Relaxed structures: Im-3m Cs(100) on P21/m Ir4Si5(001)

3 cells of Cs(100) on 5 of Ir4Si5(001), with [001] along [100]; the film is strained by −2.3% and −4.3% in the plane and +1.7% along its normal. The learned potential PET-MAD placed the film on the substrate, for up to three pairs of terminations. DFT then relaxed up to 6 Å on each side of the interface, with the rest of the substrate held and the rest of the film rigid, and the same atoms of each slab alone.

The interface (Cs12Ir40Si50), relaxed in r2SCAN+rVV10:
102
Lattice="0 5.8932 0 -18.0573 0 0 0 0 34.56" pbc="T T F"
Si -17.156 4.235 6.589
Si -13.545 4.235 6.589
Si -9.933 4.235 6.589
Si -6.322 4.235 6.589
Si -2.71 4.235 6.589
Si -15.35 1.398 7.473
Si -11.739 1.398 7.473
Si -8.127 1.398 7.473
Si -4.516 1.398 7.473
Si -0.904 1.398 7.473
Ir -17.158 0.121 8.124
Ir -13.546 0.121 8.124
Ir -9.935 0.121 8.124
Ir -6.324 0.121 8.124
Ir -2.712 0.121 8.124
Ir -15.349 3.676 8.059
Ir -11.738 3.676 8.059
Ir -8.126 3.676 8.059
Ir -4.515 3.676 8.059
Ir -0.903 3.676 8.059
Si -17.154 2.403 9.145
Si -13.543 2.403 9.145
Si -9.931 2.403 9.145
Si -6.32 2.403 9.145
Si -2.708 2.403 9.145
Si -15.349 5.306 9.927
Si -11.738 5.306 9.927
Si -8.126 5.306 9.927
Si -4.515 5.306 9.927
Si -0.903 5.306 9.927
Ir -15.349 3.052 10.84
Ir -11.738 3.052 10.84
Ir -8.126 3.052 10.84
Ir -4.515 3.052 10.84
Ir -0.903 3.052 10.84
Ir -17.157 0.7 10.863
Ir -13.545 0.7 10.863
Ir -9.934 0.7 10.863
Ir -6.322 0.7 10.863
Ir -2.711 0.7 10.863
Si -17.154 4.336 11.748
Si -13.543 4.336 11.748
Si -9.931 4.336 11.748
Si -6.32 4.336 11.748
Si -2.709 4.336 11.748
Si -15.349 1.319 12.513
Si -11.737 1.319 12.513
Si -8.126 1.319 12.513
Si -4.514 1.319 12.513
Si -0.903 1.319 12.513
Ir -17.183 0.016 13.621
Ir -13.515 0.018 13.62
Ir -9.941 0.002 13.586
Ir -6.31 0.005 13.616
Ir -15.347 3.602 13.637
Ir -8.146 3.579 13.643
Ir -4.489 3.564 13.649
Ir -2.704 5.885 13.584
Ir -11.727 3.563 13.654
Ir -0.918 3.558 13.657
Si -9.937 2.234 14.226
Si -2.703 2.219 14.235
Si -17.147 2.284 14.211
Si -13.549 2.28 14.218
Si -6.322 2.288 14.177
Si -11.734 5.434 15.238
Si -4.522 5.446 15.21
Si -0.902 5.427 15.233
Si -15.349 5.548 15.171
Si -8.112 5.484 15.189
Si -11.712 2.698 15.983
Si -4.478 2.738 15.967
Si -0.925 2.698 15.988
Si -8.185 2.821 15.956
Si -15.344 2.97 15.976
Ir -9.882 1.119 16.341
Ir -2.729 1.074 16.343
Ir -6.372 1.39 16.306
Ir -17.034 1.376 16.356
Ir -13.658 1.358 16.365
Ir -11.467 4.572 17.371
Ir -4.239 4.599 17.369
Ir -1.206 4.567 17.373
Ir -8.397 4.691 17.364
Ir -15.321 4.859 17.378
Si -6.344 3.577 17.584
Si -13.494 3.433 17.69
Si -17.189 3.487 17.688
Si -9.887 2.946 17.868
Si -2.728 2.884 17.896
Cs -5.493 0.829 19.582
Cs -12.103 0.793 19.731
Cs -0.248 0.771 19.651
Cs -15.196 3.576 20.954
Cs -8.657 4.098 21.053
Cs -2.906 3.917 21.377
Cs -17.942 0.957 24.967
Cs -11.923 0.957 24.967
Cs -5.904 0.957 24.967
Cs -14.932 3.908 28.096
Cs -8.913 3.908 28.096
Cs -2.894 3.908 28.096

The strained slab of Im-3m Cs(100) alone (Cs12), relaxed in r2SCAN+rVV10:
12
Lattice="0 5.8932 0 -18.0573 0 0 0 0 23.04" pbc="T T F"
Cs -17.964 0.887 6.787
Cs -11.913 0.9 6.792
Cs -5.902 0.939 6.787
Cs -2.92 3.827 10.018
Cs -14.975 3.85 10.016
Cs -8.937 3.877 10.023
Cs -17.961 0.918 13.124
Cs -11.942 0.918 13.124
Cs -5.923 0.918 13.124
Cs -14.951 3.869 16.253
Cs -8.932 3.869 16.253
Cs -2.913 3.869 16.253

The interface (Cs12Ir40Si50), relaxed in r2SCAN+rVV10:
102
Lattice="0 5.8932 0 -18.0573 0 0 0 0 34.56" pbc="T T F"
Si -15.349 0.498 6.641
Si -11.737 0.498 6.641
Si -8.126 0.498 6.641
Si -4.514 0.498 6.641
Si -0.903 0.498 6.641
Ir -17.155 4.96 6.997
Ir -13.544 4.96 6.997
Ir -9.932 4.96 6.997
Ir -6.321 4.96 6.997
Ir -2.71 4.96 6.997
Ir -15.351 2.453 8.063
Ir -11.739 2.453 8.063
Ir -8.128 2.453 8.063
Ir -4.516 2.453 8.063
Ir -0.905 2.453 8.063
Si -17.156 0.923 8.412
Si -13.545 0.923 8.412
Si -9.933 0.923 8.412
Si -6.322 0.923 8.412
Si -2.71 0.923 8.412
Si -17.154 4.141 9.162
Si -13.542 4.141 9.162
Si -9.931 4.141 9.162
Si -6.319 4.141 9.162
Si -2.708 4.141 9.162
Si -15.348 1.442 10.177
Si -11.736 1.442 10.177
Si -8.125 1.442 10.177
Si -4.513 1.442 10.177
Si -0.902 1.442 10.177
Ir -17.155 0.126 10.746
Ir -13.543 0.126 10.746
Ir -9.932 0.126 10.746
Ir -6.32 0.126 10.746
Ir -2.709 0.126 10.746
Ir -15.351 3.705 10.789
Ir -11.739 3.705 10.789
Ir -8.128 3.705 10.789
Ir -4.516 3.705 10.789
Ir -0.905 3.705 10.789
Si -17.154 2.413 11.859
Si -13.543 2.413 11.859
Si -9.931 2.413 11.859
Si -6.32 2.413 11.859
Si -2.709 2.413 11.859
Si -4.515 5.291 12.649
Si -15.351 5.286 12.658
Si -11.733 5.282 12.659
Si -8.132 5.281 12.654
Si -0.899 5.279 12.656
Ir -17.156 0.684 13.544
Ir -13.539 0.682 13.509
Ir -9.932 0.683 13.547
Ir -6.326 0.687 13.513
Ir -2.705 0.686 13.514
Ir -15.367 3.035 13.547
Ir -8.141 3.032 13.535
Ir -4.516 3.039 13.53
Ir -0.889 3.031 13.544
Ir -11.717 3.033 13.554
Si -13.542 4.319 14.442
Si -6.327 4.33 14.449
Si -17.161 4.33 14.494
Si -9.921 4.331 14.498
Si -2.705 4.329 14.451
Si -15.404 1.329 15.24
Si -8.143 1.344 15.236
Si -4.523 1.31 15.199
Si -0.879 1.331 15.244
Si -11.674 1.308 15.25
Ir -13.552 0.062 16.245
Ir -6.344 0.053 16.285
Ir -2.708 0.057 16.279
Ir -15.389 3.594 16.309
Ir -11.688 3.587 16.31
Ir -8.137 3.576 16.294
Ir -4.514 3.62 16.279
Ir -0.881 3.583 16.306
Ir -17.187 0.028 16.378
Ir -9.851 0.026 16.389
Si -13.541 2.342 16.753
Si -6.293 2.313 16.778
Si -2.726 2.32 16.767
Si -17.161 2.286 16.98
Si -9.917 2.286 16.983
Si -15.278 5.432 17.843
Si -11.793 5.45 17.802
Si -8.001 5.289 17.942
Si -4.521 5.404 17.9
Si -1.009 5.355 17.903
Cs -6.999 2.104 19.848
Cs -13.535 1.994 19.948
Cs -2.311 2.106 19.88
Cs -17.043 4.281 20.427
Cs -10.135 4.494 20.53
Cs -4.766 5.052 21.694
Cs -13.837 1.958 25.096
Cs -7.818 1.958 25.096
Cs -1.799 1.958 25.096
Cs -16.846 4.909 28.225
Cs -10.827 4.909 28.225
Cs -4.808 4.909 28.225

The interface (Cs12Ir40Si50), relaxed in r2SCAN+rVV10:
102
Lattice="0 5.8932 0 -18.0573 0 0 0 0 34.56" pbc="T T F"
Ir -15.347 2.473 6.773
Ir -11.735 2.473 6.773
Ir -8.124 2.473 6.773
Ir -4.512 2.473 6.773
Ir -0.901 2.473 6.773
Si -17.151 0.921 6.859
Si -13.54 0.921 6.859
Si -9.928 0.921 6.859
Si -6.317 0.921 6.859
Si -2.705 0.921 6.859
Si -17.147 4.216 7.575
Si -13.536 4.216 7.575
Si -9.924 4.216 7.575
Si -6.313 4.216 7.575
Si -2.701 4.216 7.575
Si -15.344 1.401 8.735
Si -11.732 1.401 8.735
Si -8.121 1.401 8.735
Si -4.509 1.401 8.735
Si -0.898 1.401 8.735
Ir -17.151 0.095 9.296
Ir -13.54 0.095 9.296
Ir -9.928 0.095 9.296
Ir -6.316 0.095 9.296
Ir -2.705 0.095 9.296
Ir -15.347 3.705 9.341
Ir -11.735 3.705 9.341
Ir -8.124 3.705 9.341
Ir -4.512 3.705 9.341
Ir -0.901 3.705 9.341
Si -17.151 2.422 10.364
Si -13.54 2.422 10.364
Si -9.928 2.422 10.364
Si -6.316 2.422 10.364
Si -2.705 2.422 10.364
Si -15.348 5.288 11.155
Si -11.736 5.288 11.155
Si -8.125 5.288 11.155
Si -4.513 5.288 11.155
Si -0.902 5.288 11.155
Ir -17.154 0.685 12.057
Ir -13.543 0.685 12.057
Ir -9.931 0.685 12.057
Ir -6.32 0.685 12.057
Ir -2.709 0.685 12.057
Ir -15.349 3.047 12.076
Ir -11.737 3.047 12.076
Ir -8.126 3.047 12.076
Ir -4.514 3.047 12.076
Ir -0.903 3.047 12.076
Si -17.152 4.322 12.93
Si -13.547 4.33 12.947
Si -9.926 4.329 12.948
Si -6.322 4.323 12.932
Si -2.707 4.332 12.945
Si -15.354 1.293 13.738
Si -11.737 1.31 13.727
Si -8.12 1.294 13.737
Si -4.497 1.306 13.727
Si -0.917 1.307 13.727
Ir -17.184 5.883 14.745
Ir -6.292 5.888 14.746
Ir -13.54 0.012 14.781
Ir -9.935 0.012 14.778
Ir -2.702 0.011 14.784
Ir -15.36 3.585 14.945
Ir -11.737 3.634 14.869
Ir -8.114 3.585 14.95
Ir -4.511 3.615 14.864
Ir -0.904 3.606 14.875
Si -17.187 2.257 15.381
Si -13.511 2.29 15.381
Si -9.965 2.29 15.382
Si -6.279 2.261 15.378
Si -2.712 2.287 15.382
Si -15.382 5.524 16.426
Si -8.09 5.537 16.423
Si -4.501 5.399 16.535
Si -0.914 5.41 16.527
Si -11.736 5.4 16.561
Si -15.369 2.521 17.175
Si -8.101 2.507 17.171
Si -0.905 2.727 17.226
Si -4.519 2.775 17.23
Si -11.737 2.855 17.29
Ir -17.206 1.073 17.366
Ir -6.245 1.087 17.367
Ir -13.458 1.174 17.39
Ir -10.018 1.169 17.39
Ir -2.735 1.19 17.395
Cs -14.225 4.66 19.669
Cs -9.196 4.661 19.667
Cs -2.683 4.685 19.743
Cs -17.605 1.779 20.683
Cs -5.749 1.83 20.704
Cs -11.706 1.785 20.807
Cs -14.649 4.542 24.746
Cs -8.63 4.542 24.746
Cs -2.611 4.542 24.746
Cs -17.658 1.6 27.875
Cs -11.639 1.6 27.875
Cs -5.62 1.6 27.875
